Relaxed crystal structures

Ti2Mo3Al5 (R-3m), relaxed in r2SCAN:
{"group": "R-3m", "cell": {"a": 4.447, "c": 26.948}, "sites": [["Ti", "6c", 0, 0, 0.4013], ["Mo", "3a", 0, 0, 0], ["Mo", "6c", 0, 0, 0.0976], ["Al", "3b", 0, 0, 0.5], ["Al", "6c", 0, 0, 0.2012], ["Al", "6c", 0, 0, 0.299]]}

Ti2Mo3Al5 (R-3m), relaxed in r2SCAN:
{"group": "R-3m", "cell": {"a": 4.431, "c": 27.333}, "sites": [["Ti", "6c", 0, 0, 0.4005], ["Mo", "3a", 0, 0, 0], ["Mo", "6c", 0, 0, 0.2029], ["Al", "3b", 0, 0, 0.5], ["Al", "6c", 0, 0, 0.1032], ["Al", "6c", 0, 0, 0.3012]]}

Ti2Mo3Al5 (C2/m), relaxed in r2SCAN:
{"group": "C2/m", "cell": {"a": 9.061, "b": 4.161, "c": 8.188, "beta": 97.84}, "sites": [["Mo", "2a", 0, 0, 0], ["Ti", "4i", 0.6017, 0, 0.1998], ["Mo", "4i", 0.2022, 0, 0.3982], ["Al", "4i", 0.9045, 0, 0.3032], ["Al", "4i", 0.2984, 0, 0.1028], ["Al", "2d", 0, 0.5, 0.5]]}

Ti2Mo3Al5 (I-4), relaxed in r2SCAN:
{"group": "I-4", "cell": {"a": 8.583, "c": 8.371}, "sites": [["Mo", "2a", 0, 0, 0], ["Ti", "8g", 0.401, 0.7993, -0.001], ["Al", "2b", 0, 0, 0.5], ["Al", "8g", 0.4005, 0.7975, 0.5016], ["Mo", "2c", 0, 0.5, 0.25], ["Mo", "8g", 0.3963, 0.2917, 0.2511], ["Al", "2d", 0, 0.5, 0.75], ["Al", "8g", 0.4032, 0.3048, 0.7477]]}

Ti2Mo3Al5 (Cmmm), relaxed in r2SCAN:
{"group": "Cmmm", "cell": {"a": 3.51, "b": 4.201, "c": 20.951}, "sites": [["Mo", "2a", 0, 0, 0], ["Ti", "4k", 0, 0, 0.2008], ["Mo", "4k", 0, 0, 0.4016], ["Al", "4l", 0, 0.5, 0.0988], ["Al", "4l", 0, 0.5, 0.3029], ["Al", "2c", 0.5, 0, 0.5]]}

Ti2Mo3Al5 (Pmmm), relaxed in r2SCAN:
{"group": "Pmmm", "cell": {"a": 3.617, "b": 4.058, "c": 20.887}, "sites": [["Mo", "1a", 0, 0, 0], ["Al", "1f", 0.5, 0.5, 0], ["Al", "2s", 0.5, 0, 0.0985], ["Al", "2r", 0, 0.5, 0.1], ["Ti", "2q", 0, 0, 0.1986], ["Mo", "2t", 0.5, 0.5, 0.1963], ["Al", "2s", 0.5, 0, 0.2983], ["Al", "2r", 0, 0.5, 0.2975], ["Mo", "2q", 0, 0, 0.3931], ["Ti", "2t", 0.5, 0.5, 0.4016], ["Mo", "1g", 0, 0.5, 0.5], ["Al", "1d", 0.5, 0, 0.5]]}

Ti2Mo3Al5 (C2/m), relaxed in r2SCAN:
{"group": "I2/m", "cell": {"a": 8.113, "b": 8.415, "c": 9.073, "beta": 98.63}, "sites": [["Mo", "2a", 0, 0, 0], ["Ti", "4i", 0.3999, 0, 0.2011], ["Ti", "4i", 0.7984, 0, 0.4005], ["Mo", "2b", 0, 0.5, 0], ["Mo", "4i", 0.0986, 0, 0.2995], ["Mo", "4i", 0.7009, 0, 0.0992], ["Al", "4h", 0, 0.2537, 0.5], ["Al", "8j", 0.1967, 0.2524, 0.0984], ["Al", "8j", 0.9003, 0.2469, 0.2003]]}

Ti2Mo3Al5 (Cm), relaxed in r2SCAN:
{"group": "Cm", "cell": {"a": 9.276, "b": 3.542, "c": 9.346, "beta": 88.71}, "sites": [["Mo", "2a", 0, 0, 0], ["Al", "2a", 0.6941, 0, 0.0942], ["Ti", "2a", 0.395, 0, 0.1944], ["Al", "2a", 0.0973, 0, 0.2981], ["Mo", "2a", 0.7936, 0, 0.3887], ["Al", "2a", 0.494, 0, 0.4978], ["Ti", "2a", 0.2071, 0, 0.5965], ["Mo", "2a", 0.8992, 0, 0.702], ["Al", "2a", 0.596, 0, 0.8004], ["Al", "2a", 0.3039, 0, 0.8975]]}

Ti2Mo3Al5 (C2/m), relaxed in r2SCAN:
{"group": "C2/m", "cell": {"a": 9.291, "b": 3.527, "c": 18.749, "beta": 89.19}, "sites": [["Mo", "4i", 0.3442, 0, 0.0285], ["Al", "4i", 0.0517, 0, 0.0718], ["Ti", "4i", 0.7523, 0, 0.1285], ["Al", "4i", 0.4555, 0, 0.1772], ["Mo", "4i", 0.1511, 0, 0.2257], ["Al", "4i", 0.8498, 0, 0.2762], ["Ti", "4i", 0.5575, 0, 0.3283], ["Al", "4i", 0.2521, 0, 0.3777], ["Mo", "4i", 0.9423, 0, 0.4199], ["Al", "4i", 0.6425, 0, 0.4772]]}

Ti2Mo3Al5 (Cmmm), relaxed in r2SCAN:
{"group": "Cmmm", "cell": {"a": 20.201, "b": 4.202, "c": 3.605}, "sites": [["Mo", "2a", 0, 0, 0], ["Ti", "4h", 0.1008, 0, 0.5], ["Mo", "4g", 0.2009, 0, 0], ["Al", "4h", 0.2997, 0, 0.5], ["Al", "4g", 0.3997, 0, 0], ["Al", "2c", 0.5, 0, 0.5]]}

Ti2Mo3Al5 (C2/m), relaxed in r2SCAN:
{"group": "C2/m", "cell": {"a": 9.361, "b": 3.525, "c": 37.201, "beta": 89.65}, "sites": [["Mo", "2a", 0, 0, 0], ["Mo", "4i", 0.6971, 0, 0.0251], ["Al", "4i", 0.3966, 0, 0.0493], ["Ti", "4i", 0.0976, 0, 0.0759], ["Al", "4i", 0.7993, 0, 0.1008], ["Mo", "4i", 0.4945, 0, 0.1255], ["Al", "4i", 0.1926, 0, 0.1504], ["Ti", "4i", 0.8959, 0, 0.1758], ["Al", "4i", 0.5989, 0, 0.201], ["Mo", "4i", 0.2975, 0, 0.2245], ["Al", "4i", -0.0055, 0, 0.2505], ["Ti", "4i", 0.7021, 0, 0.2766], ["Al", "4i", 0.3978, 0, 0.3012], ["Mo", "4i", 0.088, 0, 0.3227], ["Al", "4i", 0.7886, 0, 0.3513], ["Al", "4i", 0.5051, 0, 0.3744], ["Mo", "4i", 0.2047, 0, 0.4028], ["Al", "4i", 0.8965, 0, 0.4243], ["Ti", "4i", 0.5938, 0, 0.4493], ["Al", "4i", 0.3014, 0, 0.4753], ["Mo", "2c", 0, 0, 0.5]]}

Ti2Mo3Al5 (C2/m), relaxed in r2SCAN:
{"group": "C2/m", "cell": {"a": 9.272, "b": 3.541, "c": 56.041, "beta": 89.69}, "sites": [["Ti", "2a", 0, 0, 0], ["Mo", "4i", 0.693, 0, 0.0182], ["Mo", "4i", 0.3773, 0, 0.0357], ["Al", "4i", 0.082, 0, 0.0508], ["Ti", "4i", 0.7855, 0, 0.0692], ["Al", "4i", 0.4893, 0, 0.0856], ["Mo", "4i", 0.1858, 0, 0.1017], ["Al", "4i", 0.8857, 0, 0.1186], ["Ti", "4i", 0.5943, 0, 0.136], ["Al", "4i", 0.2895, 0, 0.1525], ["Mo", "4i", 0.9802, 0, 0.1665], ["Al", "4i", 0.6814, 0, 0.1857], ["Al", "4i", 0.3972, 0, 0.201], ["Mo", "4i", 0.0979, 0, 0.2199], ["Al", "4i", 0.7896, 0, 0.2342], ["Ti", "4i", 0.4862, 0, 0.2508], ["Al", "4i", 0.1939, 0, 0.2681], ["Mo", "4i", 0.893, 0, 0.2845], ["Al", "4i", 0.5922, 0, 0.3009], ["Ti", "4i", 0.2999, 0, 0.3182], ["Al", "4i", -0.0032, 0, 0.3348], ["Mo", "4i", 0.6886, 0, 0.349], ["Al", "4i", 0.3892, 0, 0.368], ["Al", "4i", 0.1049, 0, 0.3833], ["Mo", "4i", 0.8064, 0, 0.4023], ["Al", "4i", 0.4968, 0, 0.4165], ["Ti", "4i", 0.1924, 0, 0.433], ["Al", "4i", 0.9003, 0, 0.4503], ["Mo", "4i", 0.5986, 0, 0.4673], ["Al", "4i", 0.2969, 0, 0.4832], ["Ti", "2c", 0, 0, 0.5]]}

Ti2Mo3Al5 (C2/m), relaxed in r2SCAN:
{"group": "C2/m", "cell": {"a": 9.331, "b": 3.527, "c": 74.556, "beta": 89.6}, "sites": [["Mo", "2a", 0, 0, 0], ["Mo", "4i", 0.6936, 0, 0.013], ["Mo", "4i", 0.3873, 0, 0.0267], ["Al", "4i", 0.0904, 0, 0.0377], ["Ti", "4i", 0.7918, 0, 0.0514], ["Al", "4i", 0.4955, 0, 0.0638], ["Mo", "4i", 0.191, 0, 0.0761], ["Al", "4i", 0.8893, 0, 0.0886], ["Ti", "4i", 0.5927, 0, 0.1012], ["Al", "4i", 0.2954, 0, 0.1139], ["Mo", "4i", 0.994, 0, 0.1256], ["Al", "4i", 0.6911, 0, 0.1386], ["Ti", "4i", 0.3986, 0, 0.1516], ["Al", "4i", 0.0944, 0, 0.1639], ["Mo", "4i", 0.7849, 0, 0.1746], ["Al", "4i", 0.4855, 0, 0.1889], ["Al", "4i", 0.201, 0, 0.2004], ["Mo", "4i", 0.9015, 0, 0.2146], ["Al", "4i", 0.5922, 0, 0.2254], ["Ti", "4i", 0.2884, 0, 0.2378], ["Al", "4i", -0.0039, 0, 0.2508], ["Mo", "4i", 0.6938, 0, 0.2635], ["Al", "4i", 0.3918, 0, 0.2755], ["Ti", "4i", 0.095, 0, 0.2881], ["Al", "4i", 0.7981, 0, 0.3008], ["Mo", "4i", 0.4962, 0, 0.3127], ["Al", "4i", 0.194, 0, 0.3255], ["Ti", "4i", 0.9018, 0, 0.3385], ["Al", "4i", 0.5979, 0, 0.3509], ["Mo", "4i", 0.2886, 0, 0.3616], ["Al", "4i", 0.989, 0, 0.3758], ["Al", "4i", 0.7047, 0, 0.3873], ["Mo", "4i", 0.4051, 0, 0.4016], ["Al", "4i", 0.0958, 0, 0.4123], ["Ti", "4i", 0.7919, 0, 0.4247], ["Al", "4i", 0.4995, 0, 0.4377], ["Mo", "4i", 0.1973, 0, 0.4505], ["Al", "4i", 0.8956, 0, 0.4624], ["Ti", "4i", 0.5989, 0, 0.475], ["Al", "4i", 0.3022, 0, 0.4877], ["Mo", "2c", 0, 0, 0.5]]}

TiMoAl2 (Immm), relaxed in r2SCAN:
{"group": "Immm", "cell": {"a": 3.524, "b": 4.154, "c": 8.403}, "sites": [["Mo", "2a", 0, 0, 0], ["Ti", "2c", 0.5, 0.5, 0], ["Al", "4j", 0.5, 0, 0.2466]]}

TiMoAl2 (Pmmm), relaxed in r2SCAN:
{"group": "Pmmm", "cell": {"a": 3.552, "b": 4.088, "c": 4.225}, "sites": [["Mo", "1a", 0, 0, 0], ["Ti", "1f", 0.5, 0.5, 0], ["Al", "1d", 0.5, 0, 0.5], ["Al", "1g", 0, 0.5, 0.5]]}

Ti2Mo3Al5 (P21/m), relaxed in r2SCAN:
{"group": "P2_1/m", "cell": {"a": 4.978, "b": 4.457, "c": 13.907, "beta": 95.93}, "sites": [["Ti", "2e", 0.1351, 0.25, 0.1844], ["Ti", "2e", 0.1362, 0.25, 0.584], ["Mo", "2e", 0.1374, 0.25, 0.985], ["Mo", "2e", 0.1533, 0.25, 0.3829], ["Mo", "2e", 0.1528, 0.25, 0.7847], ["Al", "2e", 0.6427, 0.25, 0.0936], ["Al", "2e", 0.644, 0.25, 0.8973], ["Al", "2e", 0.648, 0.25, 0.4963], ["Al", "2e", 0.6528, 0.25, 0.2963], ["Al", "2e", 0.6537, 0.25, 0.698]]}

TiMoAl2 (P21/m), relaxed in r2SCAN:
{"group": "P2_1/m", "cell": {"a": 4.976, "b": 4.466, "c": 5.583, "beta": 95.75}, "sites": [["Ti", "2e", 0.1362, 0.25, 0.2105], ["Mo", "2e", 0.1548, 0.25, 0.7086], ["Al", "2e", 0.6486, 0.25, 0.9912], ["Al", "2e", 0.6549, 0.25, 0.4945]]}
